Relaxed surfaces of VMo2S4 (C2/m)

Miller indices refer to the conventional cell with roughly a = 12.8 Å, b = 3.2 Å, c = 5.9 Å, beta = 114.7°. A slab's termination, or an adsorbate's site, needn't be the most stable one. Unless it was free, the lattice is the bulk crystal's, which may come from another functional.

A (20-1) slab (8 Mo, 16 S and 4 V atoms), relaxed in RPBE:
28
Lattice="6.4804 0 0 1.6285 6.8641 0 0 0 23.0009" pbc="T T F"
S 3.244 5.818 7.268
S 6.485 5.818 7.268
S 3.242 2.251 7.601
S 6.482 2.251 7.601
Mo 1.624 4.01 7.946
Mo 4.864 4.01 7.946
V 1.627 6.849 8.823
V 4.868 6.849 8.823
Mo 3.243 2.926 9.942
Mo 6.483 2.926 9.942
S 1.624 4.701 10.147
S 4.864 4.701 10.147
S 1.622 0.993 10.421
S 4.862 0.993 10.421
S 3.242 2.882 12.579
S 6.482 2.882 12.579
S 1.629 6.039 12.854
S 4.869 6.039 12.854
Mo 1.622 0.949 13.059
Mo 4.862 0.949 13.059
V 1.625 3.89 14.178
V 4.866 3.89 14.178
Mo 1.629 6.729 15.055
Mo 4.869 6.729 15.055
S 1.622 1.625 15.4
S 4.863 1.625 15.4
S 3.249 4.922 15.733
S 6.489 4.922 15.733

A (20-1) slab with N added as an adsorbate (8 Mo, 1 N, 16 S and 4 V atoms, net moment 0.9 μB), relaxed in RPBE with the first 14 atoms held:
29
Lattice="6.4804 0 0 1.6285 6.8641 0 0 0 23.0009" pbc="T T F"
S 3.244 5.818 6.018
S 6.485 5.818 6.018
S 3.242 2.251 6.351
S 6.482 2.251 6.351
Mo 1.624 4.01 6.696
Mo 4.864 4.01 6.696
V 1.627 6.849 7.573
V 4.868 6.849 7.573
Mo 3.243 2.926 8.692
Mo 6.483 2.926 8.692
S 1.624 4.701 8.897
S 4.864 4.701 8.897
S 1.622 0.993 9.171
S 4.862 0.993 9.171
S 6.498 2.802 11.318
S 3.23 2.916 11.275
S 1.627 6.162 11.698
Mo 4.731 1.044 11.782
S 4.898 6.014 11.756
Mo 1.757 0.976 11.877
V 1.65 3.898 12.914
V 4.774 3.91 12.978
Mo 7.972 6.821 13.905
N 3.278 4.329 14
Mo 5.08 6.815 13.96
S 4.907 1.763 14.122
S 1.651 1.639 14.188
S 6.516 4.889 14.547
S 3.257 5.597 15.155

A (20-1) slab (8 Mo, 16 S and 4 V atoms, net moment 0.1 μB), relaxed in RPBE with the first 14 atoms held:
28
Lattice="6.4804 0 0 1.6285 6.8641 0 0 0 23.0009" pbc="T T F"
S 3.244 5.818 6.018
S 6.485 5.818 6.018
S 3.242 2.251 6.351
S 6.482 2.251 6.351
Mo 1.624 4.01 6.696
Mo 4.864 4.01 6.696
V 1.627 6.849 7.573
V 4.868 6.849 7.573
Mo 3.243 2.926 8.692
Mo 6.483 2.926 8.692
S 1.624 4.701 8.897
S 4.864 4.701 8.897
S 1.622 0.993 9.171
S 4.862 0.993 9.171
S 3.236 2.906 11.314
S 6.501 2.814 11.353
S 4.893 5.978 11.641
S 1.628 6.123 11.618
Mo 1.751 0.937 11.842
Mo 4.743 0.979 11.801
V 1.643 3.882 12.945
V 4.886 3.889 12.934
Mo 7.979 6.729 13.829
Mo 5.055 6.696 13.851
S 4.869 1.71 14.136
S 1.661 1.508 14.185
S 3.26 4.998 14.474
S 6.531 4.863 14.56

A (20-1) slab (8 Mo, 16 S and 4 V atoms), relaxed in r2SCAN:
28
Lattice="6.512 0 0 1.6438 6.8342 0 0 0 22.898" pbc="T T F"
S 3.272 5.775 7.265
S 6.528 5.775 7.265
S 3.274 2.249 7.591
S 6.53 2.249 7.591
Mo 1.65 3.994 7.929
Mo 4.906 3.994 7.929
V 0.002 -0.001 8.808
V 3.258 -0.001 8.808
Mo 3.254 2.933 9.91
Mo 6.51 2.933 9.91
S 1.628 4.686 10.115
S 4.884 4.686 10.115
S 1.63 1.022 10.381
S 4.886 1.022 10.381
S 3.243 2.899 12.517
S 6.499 2.899 12.517
S 1.633 6.069 12.783
S 4.889 6.069 12.783
Mo 1.62 0.989 12.988
Mo 4.876 0.989 12.988
V 1.615 3.922 14.09
V 4.871 3.922 14.09
Mo 4.867 6.761 14.969
Mo 8.123 6.761 14.969
S 1.6 1.672 15.307
S 4.856 1.672 15.307
S 3.245 4.98 15.633
S 6.501 4.98 15.633

A (20-1) slab with CO added as an adsorbate (1 C, 8 Mo, 1 O, 16 S and 4 V atoms), relaxed in r2SCAN with the first 14 atoms held:
30
Lattice="6.512 0 0 1.6438 6.8342 0 0 0 22.898" pbc="T T F"
S 3.272 5.775 6.015
S 6.528 5.775 6.015
S 3.274 2.249 6.341
S 6.53 2.249 6.341
Mo 1.65 3.994 6.679
Mo 4.906 3.994 6.679
V 0.002 -0.001 7.558
V 3.258 -0.001 7.558
Mo 3.254 2.933 8.66
Mo 6.51 2.933 8.66
S 1.628 4.686 8.865
S 4.884 4.686 8.865
S 1.63 1.022 9.131
S 4.886 1.022 9.131
S 6.491 2.799 11.266
S 3.263 2.924 11.251
S 1.628 6.197 11.539
S 4.88 5.98 11.61
Mo 1.785 1.005 11.732
Mo 4.704 0.984 11.794
V 1.573 3.981 12.758
V 4.918 3.883 12.901
Mo 1.795 6.754 13.741
Mo 4.693 6.761 13.898
S 1.579 1.809 13.974
S 4.89 1.571 14.089
S 3.186 4.87 14.422
S 6.533 5.065 14.395
C 3.032 0.162 15.966
O 3.051 0.278 17.095

A (20-1) slab (8 Mo, 16 S and 4 V atoms), relaxed in r2SCAN with the first 14 atoms held:
28
Lattice="6.512 0 0 1.6438 6.8342 0 0 0 22.898" pbc="T T F"
S 3.272 5.775 6.015
S 6.528 5.775 6.015
S 3.274 2.249 6.341
S 6.53 2.249 6.341
Mo 1.65 3.994 6.679
Mo 4.906 3.994 6.679
V 0.002 -0.001 7.558
V 3.258 -0.001 7.558
Mo 3.254 2.933 8.66
Mo 6.51 2.933 8.66
S 1.628 4.686 8.865
S 4.884 4.686 8.865
S 1.63 1.022 9.131
S 4.886 1.022 9.131
S 6.493 2.814 11.279
S 3.255 2.936 11.256
S 1.626 6.19 11.531
S 4.874 5.991 11.589
Mo 1.765 1.02 11.721
Mo 4.716 0.989 11.772
V 1.573 3.971 12.805
V 4.899 3.882 12.895
Mo 1.779 6.774 13.73
Mo 4.679 6.743 13.772
S 1.6 1.786 14.022
S 4.838 1.552 14.1
S 3.21 4.928 14.445
S 6.5 5.092 14.374

A (20-1) slab (8 Mo, 16 S and 4 V atoms), relaxed in HSE06+D4 with the first 14 atoms held:
28
Lattice="6.512 0 0 1.6438 6.8342 0 0 0 22.898" pbc="T T F"
S 3.272 5.775 6.015
S 6.528 5.775 6.015
S 3.274 2.249 6.341
S 6.53 2.249 6.341
Mo 1.65 3.994 6.679
Mo 4.906 3.994 6.679
V 0.002 -0.001 7.558
V 3.258 -0.001 7.558
Mo 3.254 2.933 8.66
Mo 6.51 2.933 8.66
S 1.628 4.686 8.865
S 4.884 4.686 8.865
S 1.63 1.022 9.131
S 4.886 1.022 9.131
S 6.487 2.785 11.209
S 3.249 2.925 11.193
S 4.865 6.022 11.522
S 1.624 6.222 11.458
Mo 1.759 1.029 11.654
Mo 4.711 0.998 11.702
V 1.56 3.99 12.698
V 4.907 3.875 12.803
Mo 1.784 6.795 13.646
Mo 4.676 6.767 13.688
S 1.601 1.798 13.919
S 4.837 1.561 14.012
S 3.211 4.968 14.331
S 6.502 5.147 14.273

A (20-1) slab with CO added as an adsorbate (1 C, 8 Mo, 1 O, 16 S and 4 V atoms), relaxed in HSE06+D4 with the first 14 atoms held:
30
Lattice="6.512 0 0 1.6438 6.8342 0 0 0 22.898" pbc="T T F"
S 3.272 5.775 6.015
S 6.528 5.775 6.015
S 3.274 2.249 6.341
S 6.53 2.249 6.341
Mo 1.65 3.994 6.679
Mo 4.906 3.994 6.679
V 0.002 -0.001 7.558
V 3.258 -0.001 7.558
Mo 3.254 2.933 8.66
Mo 6.51 2.933 8.66
S 1.628 4.686 8.865
S 4.884 4.686 8.865
S 1.63 1.022 9.131
S 4.886 1.022 9.131
S 6.488 2.777 11.203
S 3.259 2.922 11.19
S 4.87 6.016 11.532
S 1.628 6.24 11.459
Mo 1.783 1.026 11.657
Mo 4.697 0.999 11.716
V 1.564 4.011 12.662
V 4.922 3.904 12.814
Mo 1.799 6.79 13.646
Mo 4.696 6.796 13.785
S 1.587 1.824 13.878
S 4.885 1.587 13.992
S 3.184 4.931 14.314
S 6.54 5.135 14.292
C 3.039 0.199 15.856
O 3.055 0.321 16.977

A (311) slab (20 Mo, 40 S and 10 V atoms), relaxed in r2SCAN:
70
Lattice="10.6406 0 0 1.8668 10.4051 0 0 0 23.894" pbc="T T F"
S 9.212 1.159 7.231
S 4.825 6.361 7.231
S 6.774 3.718 7.507
S 2.387 8.92 7.507
S 4.389 1.586 7.828
S 10.643 6.788 7.828
Mo 6.948 1.167 7.907
S 1.98 4.098 7.931
Mo 2.561 6.37 7.907
S 8.234 9.301 7.931
V 2.441 0.083 7.952
V 8.695 5.285 7.952
Mo 4.363 4.197 8.061
Mo 10.617 9.4 8.061
S 0.994 1.351 9.41
S 7.248 6.553 9.41
Mo 9.228 1.17 9.604
S 9.311 3.738 9.617
Mo 4.841 6.373 9.604
S 4.924 8.941 9.617
V 5.008 0.05 9.781
V 11.262 5.252 9.781
Mo 6.781 4.298 10.033
Mo 2.394 9.5 10.033
S 6.828 1.726 10.169
S 2.441 6.929 10.169
S 4.438 4.131 10.352
S 10.692 9.334 10.352
S 3.615 1.31 11.458
S 9.869 6.513 11.458
S 1.195 3.789 11.711
S 7.448 8.992 11.711
Mo 1.254 1.195 11.784
Mo 7.508 6.397 11.784
V 7.487 0.15 11.947
V 3.1 5.353 11.947
Mo 9.333 4.308 12.11
Mo 4.946 9.511 12.11
S 9.392 1.714 12.183
S 5.005 6.916 12.183
S 6.972 4.193 12.436
S 2.585 9.395 12.436
S 6.148 1.372 13.542
S 1.761 6.574 13.542
S 3.759 3.777 13.725
S 10.012 8.979 13.725
Mo 3.806 1.205 13.861
Mo 10.06 6.408 13.861
V 9.966 0.25 14.113
V 5.579 5.453 14.113
S 1.276 1.765 14.277
Mo 1.359 4.333 14.29
S 7.53 6.967 14.277
Mo 7.613 9.535 14.29
S 9.593 4.152 14.484
S 5.206 9.355 14.484
Mo 6.224 1.306 15.833
Mo 1.837 6.508 15.833
V 1.892 0.218 15.942
V 8.145 5.42 15.942
S 8.607 1.405 15.963
Mo 3.639 4.336 15.987
S 4.22 6.607 15.963
Mo 9.892 9.538 15.987
S 6.198 3.917 16.066
S 1.811 9.12 16.066
S 3.813 1.785 16.387
S 10.066 6.988 16.387
S 1.375 4.344 16.663
S 7.629 9.547 16.663

A (201) slab (16 Mo, 32 S and 8 V atoms), relaxed in r2SCAN:
56
Lattice="6.512 0 0 1.5908 10.4508 0 0 0 27.0567" pbc="T T F"
S 3.238 0.713 7.206
S 6.494 0.713 7.206
S 1.59 6.644 7.603
S 4.845 6.644 7.603
Mo 1.576 8.993 8.154
Mo 4.832 8.993 8.154
V 3.222 5.078 8.423
V 6.478 5.078 8.423
Mo 1.61 0.523 8.925
Mo 4.866 0.523 8.925
S 1.596 3.281 9.13
S 4.852 3.281 9.13
S 3.203 8.769 9.769
S 6.459 8.769 9.769
S 3.213 5.914 10.666
S 6.469 5.914 10.666
S 3.24 1.007 10.9
S 6.496 1.007 10.9
Mo 3.229 3.587 11.127
Mo 6.485 3.587 11.127
V 3.21 9.845 11.93
V 6.466 9.845 11.93
Mo 1.582 5.543 12.36
Mo 4.838 5.543 12.36
S 1.575 8.171 12.741
S 4.831 8.171 12.741
S 1.6 3.233 12.845
S 4.856 3.233 12.845
S 1.598 0.344 14.211
S 4.854 0.344 14.211
S 3.213 5.857 14.316
S 6.469 5.857 14.316
Mo 3.207 8.486 14.697
Mo 6.463 8.486 14.697
V 1.579 4.183 15.127
V 4.835 4.183 15.127
Mo 4.815 10.442 15.93
Mo 8.071 10.442 15.93
S 3.214 2.57 16.157
S 6.47 2.57 16.157
S 1.576 8.114 16.391
S 4.832 8.114 16.391
S 1.585 5.259 17.288
S 4.841 5.259 17.288
S 1.602 0.297 17.927
S 4.858 0.297 17.927
Mo 1.588 3.055 18.132
Mo 4.844 3.055 18.132
V 1.567 8.95 18.633
V 4.823 8.95 18.633
Mo 3.213 5.035 18.903
Mo 6.469 5.035 18.903
S 3.199 7.384 19.454
S 6.455 7.384 19.454
S 3.216 2.864 19.85
S 6.472 2.864 19.85

A (11-1) slab (16 Mo, 32 S and 8 V atoms), relaxed in r2SCAN:
56
Lattice="7.0291 0 0 -0.1707 11.5503 0 0 0 25.0583" pbc="T T F"
S 5.619 4.886 7.15
S 2.019 10.661 7.15
S 0.721 2.11 7.289
S 4.15 7.885 7.289
V 3.624 5.739 8.329
V 0.025 11.514 8.329
Mo 2.721 1.088 8.355
Mo 6.15 6.863 8.355
Mo 0.46 4.305 8.531
Mo 3.889 10.08 8.531
S 4.959 0.672 9.046
S 1.359 6.447 9.046
S 2.782 3.561 9.116
S 6.211 9.336 9.116
S 1.316 0.866 10.216
S 6.168 3.515 10.221
S 4.745 6.641 10.216
S 2.568 9.29 10.221
Mo -0.06 5.699 10.83
Mo 3.369 11.474 10.83
V 4.101 4.428 11.127
V 0.502 10.203 11.127
Mo 1.29 3.232 11.156
Mo 4.72 9.007 11.156
S 3.515 2.228 12.057
S 1.967 5.299 12.068
S -0.085 8.003 12.057
S 5.396 11.074 12.068
S 0.147 2.124 12.991
S 5.628 5.195 13.001
S 3.576 7.899 12.991
S 2.028 10.97 13.001
V 5.041 2.994 13.932
Mo 0.823 4.191 13.903
V 1.441 8.77 13.932
Mo 4.252 9.966 13.903
Mo 2.174 1.724 14.228
Mo 5.603 7.499 14.228
S 4.398 0.781 14.842
S 2.975 3.907 14.838
S 0.798 6.556 14.842
S 6.404 9.682 14.838
S 6.36 3.861 15.943
S 2.76 9.636 15.943
S 0.754 0.975 16.013
S 4.183 6.75 16.013
Mo 1.654 3.117 16.527
Mo 5.083 8.892 16.527
Mo 2.992 0.559 16.704
V 5.518 1.683 16.729
Mo 6.421 6.334 16.704
V 1.918 7.458 16.729
S 1.393 5.313 17.769
S 4.822 11.088 17.769
S 3.523 2.537 17.908
S -0.077 8.312 17.908

A (40-1) slab (16 Mo, 32 S and 8 V atoms), relaxed in r2SCAN:
56
Lattice="6.512 0 0 1.6702 11.048 0 0 0 27.5367" pbc="T T F"
S 1.697 6.493 7.298
S 4.915 6.843 7.322
V 4.982 4.458 7.496
Mo 6.763 8.011 8.426
Mo 3.087 8.063 8.408
S 1.647 9.984 8.64
S 4.936 9.776 8.657
S 3.352 4.197 9.165
S 6.525 4.34 9.243
Mo 1.834 6.043 9.639
Mo 4.777 6.156 9.684
S 4.889 1.396 10.429
S 1.662 1.595 10.482
V 3.294 10.095 10.521
S 6.591 7.454 10.634
V 6.56 9.983 10.554
S 3.243 7.652 10.685
Mo 6.377 2.934 11.448
Mo 3.447 2.963 11.441
S 1.674 4.756 11.877
S 4.899 4.911 11.938
S 4.946 10.159 12.402
S 1.66 10.29 12.419
Mo 1.79 1.082 12.796
Mo 4.746 1.065 12.812
S 6.526 2.435 13.739
S 3.271 2.625 13.794
V 6.579 4.957 13.783
V 3.235 5.075 13.755
S 6.548 7.404 13.752
S 3.296 7.606 13.786
Mo 1.519 8.95 14.737
Mo 5.076 8.963 14.734
S 3.312 10.793 15.121
S 6.541 10.922 15.137
S 4.863 5.125 15.6
S 1.68 5.276 15.659
Mo 6.386 7.044 16.1
Mo 3.44 7.123 16.081
S 3.199 2.404 16.851
S 6.548 2.572 16.905
V 6.512 0.009 16.995
S 1.636 8.459 17.05
V 4.923 11.037 17.002
S 4.946 8.611 17.121
Mo 4.732 3.885 17.853
Mo 1.795 3.998 17.901
S 6.491 5.691 18.308
S 3.316 5.849 18.356
S 1.6 0.052 18.892
S 4.896 0.264 18.879
Mo 3.046 1.977 19.126
Mo 6.723 2.025 19.114
V 4.919 5.577 20.04
S 4.877 3.193 20.217
S 1.661 3.542 20.243

A (110) slab (8 Mo, 16 S and 4 V atoms), relaxed in r2SCAN:
28
Lattice="5.9613 0 0 -2.6145 6.1811 0 0 0 26.2856" pbc="T T F"
S 5.14 0.323 7.223
S 1.432 2.924 7.75
Mo 3.023 1.252 8.022
V 3.128 4.513 8.466
S -0.591 5.511 8.801
Mo 0.499 1.167 9.252
S 4.264 2.507 9.547
S 2.43 5.61 10.427
Mo 2.816 0.632 10.656
S 1.279 2.369 11.157
V 3.332 3.626 11.598
S -0.491 4.898 11.958
Mo 0.502 0.407 12.256
S 4.12 1.542 12.681
S 2.472 4.813 13.604
Mo 0.129 5.948 14.029
S 1.122 1.457 14.327
V 3.26 2.729 14.686
S -0.648 3.986 15.128
Mo -2.185 5.723 15.629
S 4.162 0.745 15.858
S 2.329 3.848 16.738
Mo 0.133 5.188 17.032
S 1.223 0.844 17.484
V 3.464 1.842 17.819
Mo 3.57 5.103 18.263
S -0.8 3.431 18.534
S 1.453 6.032 19.061

A (401) slab (20 Mo, 40 S and 10 V atoms), relaxed in r2SCAN with the first 30 atoms held:
70
Lattice="6.512 0 0 1.5644 15.719 0 0 0 27.3503" pbc="T T F"
Mo 3.206 10.361 11.528
Mo 6.462 10.361 11.528
S 3.216 7.768 11.813
S 6.472 7.768 11.813
S 1.546 15.124 11.951
S 4.802 15.124 11.951
Mo 1.556 12.531 12.235
Mo 4.812 12.531 12.235
S 1.596 2.283 12.748
S 4.852 2.283 12.748
V 1.586 6.344 13.012
V 4.842 6.344 13.012
S 1.576 10.406 13.277
S 4.832 10.406 13.277
Mo 1.615 0.157 13.79
Mo 4.871 0.157 13.79
S 3.19 13.283 14.074
S 6.446 13.283 14.074
S 3.211 4.92 14.212
S 6.467 4.92 14.212
Mo 3.221 2.327 14.497
Mo 6.477 2.327 14.497
S 1.569 7.798 15.01
S 4.825 7.798 15.01
V 1.559 11.86 15.274
V 4.815 11.86 15.274
S 3.241 0.202 15.538
S 6.497 0.202 15.538
Mo 1.589 5.673 16.051
Mo 4.845 5.673 16.051
S 1.59 11.671 7.235
S 4.846 11.671 7.235
S 3.218 6.665 8.254
S 6.474 6.665 8.254
V 3.225 10.969 8.596
V 6.481 10.969 8.596
S 3.236 2.29 9.583
S 6.492 2.29 9.583
Mo 3.222 4.71 9.595
Mo 6.478 4.71 9.595
S 1.578 9.478 9.699
S 4.834 9.478 9.699
Mo 1.59 6.825 9.973
Mo 4.846 6.825 9.973
S 3.186 12.505 10.46
S 6.442 12.505 10.46
V 1.612 0.97 10.755
V 4.868 0.97 10.755
S 1.594 4.807 11.211
S 4.85 4.807 11.211
S 1.6 3.046 16.385
S 4.856 3.046 16.385
Mo 3.202 7.827 16.647
Mo 6.458 7.827 16.647
S 3.189 10.372 16.57
S 6.445 10.372 16.57
S 1.559 13.421 17.058
S 4.815 13.421 17.058
V 3.229 1.505 17.526
V 6.485 1.505 17.526
S 3.215 5.779 17.801
S 6.471 5.779 17.801
Mo 1.559 11.424 18.251
Mo 4.815 11.424 18.251
S 1.604 0.226 18.727
S 4.86 0.226 18.727
Mo 3.185 13.52 18.679
Mo 6.441 13.52 18.679
S 3.187 11.502 19.97
S 6.443 11.502 19.97
